Computed properties of Y2H2SOSe2 (Pm)

Y2H2SOSe2 was built from YHOSe (P21/m; itself a constructed crystal) by replacing 50% of the O by S in an ordered pattern.

How was it computed?
Structure relaxed by r2SCAN in our DFT code. Also run on that structure: the hybrid HSE06 (VASP). Relaxed separately: PBEsol (our DFT code).

Computing times, on virtual CPUs of a shared AMD EPYC server
Method | k-points | One run
r2SCAN (our DFT code) | 5×7×4 | 66 s on 1 CPU
PBEsol (our DFT code) | 5×7×4 | 37 s on 1 CPU
mTASK (VASP) | 5×7×4 | not given
r2SCAN+D3(BJ) (our DFT code) | 5×7×4 | 2.6 min on 1 CPU
HSE06 (VASP) | 3×4×3 | not given
RS-DDH (our DFT code) | 3×4×3 | 66 s on 1 CPU
One run is the wall time to compute the 8-atom cell from scratch, at fixed geometry with those k-points, plus any analysis of its bands, orbitals and charges, which differs between methods. One run of RS-DDH (our DFT code) leaves out the run for its permittivity.

A machine-learned potential finds that this structure, once disturbed, distorts and gains at least 48 meV per atom. The formation energy's elemental references include the S8 molecule.

Where are the atoms?
data_Y2H2SOSe2
_symmetry_space_group_name_H-M 'Pm'
_symmetry_Int_Tables_number 6
_cell_length_a 5.691
_cell_length_b 4.073
_cell_length_c 6.981
_cell_angle_alpha 90
_cell_angle_beta 110.89
_cell_angle_gamma 90
loop_
_atom_site_label
_atom_site_fract_x
_atom_site_fract_y
_atom_site_fract_z
H1 0.5398 0.5 0.908
H2 0.3763 0 0.0889
S1 0.7838 0.5 0.9336
O1 0.2026 0 0.0805
Se1 0.7262 0.5 0.3947
Se2 0.3116 0 0.6006
Y1 0.1855 0.5 0.2903
Y2 0.8741 0 0.7033

What does the calculation predict?
Property | Method and value
Band gap (eV) | r2SCAN gives 2.04, HSE06 gives 2.61, PBEsol gives 1.50
Formation energy (eV/atom) | r2SCAN gives −1.747, PBEsol gives −1.581
Volume per atom (Å³) | r2SCAN gives 18.90, PBEsol gives 18.14
Mean static permittivity | r2SCAN gives 15.7

In r2SCAN the gap is indirect; the valence edge is mainly Se p. mTASK in the program VASP disagrees on the band gap, giving 3.32 eV.

What is known of its stability?
At 0 K, r2SCAN finds no imaginary vibration at the zone centre, though PBEsol finds it unstable, with imaginary vibration at the zone centre (down to 83i cm⁻¹).